Relaxed structures: F-43m AlAs(110) on R-3 CaSnF6(01-12)

5 cells of AlAs(110) on 4 of CaSnF6(01-12), with [001] along [01-1-1]; the film is strained by +3.9% and +3.3% in the plane and −1.8% along its normal. The learned potential PET-MAD placed the film on the substrate, for up to three pairs of terminations. DFT then relaxed up to 6 Å on each side of the interface, with the rest of the substrate held and the rest of the film rigid, and the same atoms of each slab alone.

The interface (45 Al, 45 As, 20 Ca, 120 F and 20 Sn atoms), relaxed in r2SCAN+rVV10:
250
Lattice="0 5.8886 0 -20.7052 0 0 0 0 50.4" pbc="T T F"
F -17.192 5.85 7.062
F -12.015 5.85 7.062
F -6.839 5.85 7.062
F -1.663 5.85 7.062
F -19.674 0.696 8.243
F -14.498 0.696 8.243
F -9.321 0.696 8.243
F -4.145 0.696 8.243
F -18.943 3.859 8.179
F -13.766 3.859 8.179
F -8.59 3.859 8.179
F -3.414 3.859 8.179
Sn -18.057 5.557 8.749
Sn -12.881 5.557 8.749
Sn -7.704 5.557 8.749
Sn -2.528 5.557 8.749
Ca -20.64 2.577 8.866
Ca -15.464 2.577 8.866
Ca -10.288 2.577 8.866
Ca -5.112 2.577 8.866
F -17.266 1.381 9.405
F -12.09 1.381 9.405
F -6.913 1.381 9.405
F -1.737 1.381 9.405
F -16.521 4.454 9.371
F -11.345 4.454 9.371
F -6.168 4.454 9.371
F -0.992 4.454 9.371
F -18.82 5.275 10.56
F -13.644 5.275 10.56
F -8.467 5.275 10.56
F -3.291 5.275 10.56
F -19.892 2.3 10.917
F -14.715 2.3 10.917
F -9.539 2.3 10.917
F -4.363 2.3 10.917
F -16.328 0.304 12.099
F -11.152 0.304 12.099
F -5.976 0.304 12.099
F -0.799 0.304 12.099
F -17.114 3.021 12.107
F -11.938 3.021 12.107
F -6.762 3.021 12.107
F -1.585 3.021 12.107
Sn -15.529 2.008 12.692
Sn -10.353 2.008 12.692
Sn -5.176 2.008 12.692
Sn 0 2.008 12.692
Ca -18.117 4.952 12.692
Ca -12.941 4.952 12.692
Ca -7.765 4.952 12.692
Ca -2.588 4.952 12.692
F -19.11 0.998 13.282
F -13.934 0.998 13.282
F -8.758 0.998 13.282
F -3.581 0.998 13.282
F -19.904 3.715 13.288
F -14.728 3.715 13.288
F -9.552 3.715 13.288
F -4.375 3.715 13.288
F -16.323 1.703 14.478
F -11.147 1.703 14.478
F -5.97 1.703 14.478
F -0.794 1.703 14.478
F -17.323 4.588 14.77
F -12.147 4.588 14.77
F -6.971 4.588 14.77
F -1.794 4.588 14.77
F -18.918 2.576 15.96
F -13.742 2.576 15.96
F -8.566 2.576 15.96
F -3.389 2.576 15.96
F -19.712 5.292 15.965
F -14.536 5.292 15.965
F -9.36 5.292 15.965
F -4.183 5.292 15.965
Ca -15.529 1.338 16.555
Ca -10.353 1.338 16.555
Ca -5.176 1.338 16.555
Ca 0 1.338 16.555
Sn -18.117 4.283 16.555
Sn -12.941 4.283 16.555
Sn -7.765 4.283 16.555
Sn -2.588 4.283 16.555
F -16.522 3.274 17.145
F -11.346 3.274 17.145
F -6.169 3.274 17.145
F -0.993 3.274 17.145
F -17.316 0.101 17.15
F -12.14 0.101 17.15
F -6.963 0.101 17.15
F -1.787 0.101 17.15
F -18.911 3.978 18.34
F -13.735 3.978 18.34
F -8.558 3.978 18.34
F -3.382 3.978 18.34
F -19.911 0.974 18.632
F -14.735 0.974 18.632
F -9.559 0.974 18.632
F -4.382 0.974 18.632
F -17.124 1.678 19.828
F -11.948 1.678 19.828
F -6.771 1.678 19.828
F -1.595 1.678 19.828
F -16.33 4.851 19.822
F -11.154 4.851 19.822
F -5.978 4.851 19.822
F -0.801 4.851 19.822
Sn -15.529 0.669 20.418
Sn -10.353 0.669 20.418
Sn -5.176 0.669 20.418
Sn 0 0.669 20.418
Ca -18.117 3.614 20.418
Ca -12.941 3.614 20.418
Ca -7.765 3.614 20.418
Ca -2.588 3.614 20.418
F -19.08 5.567 20.949
F -19.921 2.385 21.001
F -14.717 2.365 21.024
F -9.526 2.359 21.012
F -4.383 2.378 20.995
F -13.916 5.558 20.982
F -8.748 5.552 20.975
F -3.568 5.559 20.974
F -16.199 0.334 22.236
F -11.05 0.385 22.243
F -5.917 0.39 22.234
F -0.607 0.347 22.284
F -12.014 3.301 22.376
F -6.973 3.326 22.441
F -2.031 3.141 22.537
F -17.474 3.268 22.477
F -9.452 3.96 23.576
F -8.464 1.251 23.702
F -14.377 3.896 23.74
F -13.443 1.268 23.755
F -3.591 1.3 23.914
F -4.252 4.158 23.875
F -18.878 1.392 24.093
Sn -12.681 3.014 24.187
Sn -7.828 3.035 24.177
Ca -15.208 0.026 24.31
F -19.569 3.997 24.303
Ca -10.234 0.041 24.368
Sn -17.853 3.038 24.379
Sn -2.738 3 24.372
Ca -20.671 0.082 24.539
Ca -5.413 0.112 24.453
F -16.186 2.012 24.498
F -10.998 2.133 24.632
F -6.134 2.249 24.738
F -17.042 4.788 24.693
F -12.11 4.81 24.704
F -7.301 4.835 24.724
F -1.721 4.61 24.796
F -1.132 1.997 24.927
F -8.587 2.787 26.042
F -13.122 2.771 26.137
F -3.761 2.863 26.162
F -17.686 2.863 26.382
As -14.944 0.425 27.335
As -19.092 0.277 27.366
As -2.4 0.317 27.422
As -10.658 0.482 27.357
As -6.4 0.552 27.368
Al -12.836 1.734 27.641
Al -8.552 1.802 27.625
Al -17.084 1.705 27.695
Al -4.289 1.848 27.673
Al -0.386 1.48 28.04
Al -14.869 4.865 29.33
Al -10.678 4.902 29.329
Al -6.504 4.955 29.333
As -12.77 3.462 29.388
As -8.581 3.507 29.385
Al -18.992 4.81 29.409
As -16.927 3.408 29.451
As -0.367 3.431 29.463
As -4.473 3.484 29.461
Al -2.432 4.873 29.453
As -14.833 0.465 31.347
As -18.976 0.465 31.37
As -10.692 0.489 31.35
As -6.559 0.494 31.371
As -2.416 0.496 31.409
Al -16.897 1.901 31.408
Al -12.765 1.935 31.365
Al -4.5 1.927 31.394
Al -0.34 1.898 31.431
Al -8.621 1.954 31.355
As -16.907 3.437 33.346
As -12.766 3.437 33.346
As -8.625 3.437 33.346
As -4.484 3.437 33.346
As -0.343 3.437 33.346
Al -18.977 4.875 33.345
Al -14.836 4.875 33.345
Al -10.695 4.875 33.345
Al -6.554 4.875 33.345
Al -2.413 4.875 33.345
As -18.977 0.492 35.313
As -14.836 0.492 35.313
As -10.695 0.492 35.313
As -6.554 0.492 35.313
As -2.413 0.492 35.313
Al -16.907 1.931 35.313
Al -12.766 1.931 35.313
Al -8.625 1.931 35.313
Al -4.484 1.931 35.313
Al -0.343 1.931 35.313
As -16.907 3.437 37.281
As -12.766 3.437 37.281
As -8.625 3.437 37.281
As -4.484 3.437 37.281
As -0.343 3.437 37.281
Al -18.977 4.875 37.281
Al -14.836 4.875 37.281
Al -10.695 4.875 37.281
Al -6.554 4.875 37.281
Al -2.413 4.875 37.281
Al -16.903 1.92 39.234
Al -12.762 1.92 39.234
Al -8.621 1.92 39.234
Al -4.48 1.92 39.234
Al -0.339 1.92 39.234
As -18.975 0.469 39.257
As -14.834 0.469 39.257
As -10.693 0.469 39.257
As -6.552 0.469 39.257
As -2.411 0.469 39.257
As -16.906 3.451 41.212
As -12.765 3.451 41.212
As -8.624 3.451 41.212
As -4.483 3.451 41.212
As -0.342 3.451 41.212
Al -18.975 4.884 41.287
Al -14.834 4.884 41.287
Al -10.693 4.884 41.287
Al -6.552 4.884 41.287
Al -2.411 4.884 41.287
Al -16.911 1.51 42.685
Al -12.77 1.51 42.685
Al -8.629 1.51 42.685
Al -4.488 1.51 42.685
Al -0.347 1.51 42.685
As -18.982 0.362 43.331
As -14.841 0.362 43.331
As -10.7 0.362 43.331
As -6.559 0.362 43.331
As -2.418 0.362 43.331

The strained slab of F-43m AlAs(110) alone (45 Al and 45 As atoms), relaxed in r2SCAN+rVV10:
90
Lattice="0 5.8886 0 -20.7052 0 0 0 0 30.24" pbc="T T F"
As -18.984 0.352 7.102
As -14.844 0.353 7.103
As -10.703 0.353 7.103
As -6.562 0.354 7.104
As -2.42 0.354 7.104
Al -16.914 1.5 7.75
Al -12.772 1.5 7.749
Al -8.632 1.5 7.75
Al -4.49 1.5 7.75
Al -0.349 1.5 7.75
Al -18.978 4.872 9.145
Al -14.837 4.872 9.145
Al -10.696 4.872 9.145
Al -6.555 4.872 9.145
Al -2.414 4.872 9.145
As -16.909 3.441 9.222
As -12.768 3.442 9.222
As -8.627 3.441 9.222
As -4.486 3.441 9.222
As -0.344 3.442 9.222
As -18.978 0.456 11.175
As -14.837 0.456 11.175
As -10.696 0.456 11.175
As -6.555 0.456 11.175
As -2.414 0.456 11.175
Al -16.906 1.908 11.199
Al -12.765 1.908 11.199
Al -8.624 1.908 11.199
Al -4.483 1.908 11.199
Al -0.342 1.908 11.199
As -16.91 3.422 13.152
As -12.769 3.422 13.152
As -8.628 3.422 13.152
As -4.487 3.422 13.152
As -0.345 3.422 13.152
Al -18.98 4.861 13.152
Al -14.839 4.861 13.152
Al -10.698 4.861 13.152
Al -6.557 4.861 13.152
Al -2.416 4.861 13.152
As -18.98 0.478 15.12
As -14.839 0.478 15.12
As -10.698 0.478 15.12
As -6.557 0.478 15.12
As -2.416 0.478 15.12
Al -16.91 1.916 15.12
Al -12.768 1.916 15.12
Al -8.627 1.916 15.12
Al -4.486 1.916 15.12
Al -0.345 1.916 15.12
As -16.91 3.422 17.088
As -12.769 3.422 17.088
As -8.628 3.422 17.088
As -4.487 3.422 17.088
As -0.345 3.422 17.088
Al -18.98 4.861 17.087
Al -14.839 4.861 17.087
Al -10.698 4.861 17.087
Al -6.557 4.861 17.087
Al -2.416 4.861 17.087
Al -16.906 1.906 19.041
Al -12.765 1.906 19.041
Al -8.624 1.906 19.041
Al -4.483 1.906 19.041
Al -0.342 1.906 19.041
As -18.978 0.455 19.063
As -14.837 0.455 19.063
As -10.696 0.455 19.063
As -6.555 0.455 19.063
As -2.414 0.455 19.063
As -16.909 3.437 21.019
As -12.768 3.437 21.019
As -8.627 3.437 21.019
As -4.486 3.437 21.019
As -0.345 3.437 21.019
Al -18.978 4.87 21.094
Al -14.837 4.87 21.094
Al -10.696 4.87 21.094
Al -6.555 4.87 21.094
Al -2.414 4.87 21.094
Al -16.913 1.495 22.492
Al -12.773 1.495 22.492
Al -8.631 1.495 22.492
Al -4.49 1.495 22.492
Al -0.349 1.495 22.492
As -18.985 0.347 23.138
As -14.844 0.347 23.138
As -10.703 0.347 23.138
As -6.562 0.347 23.138
As -2.421 0.347 23.138
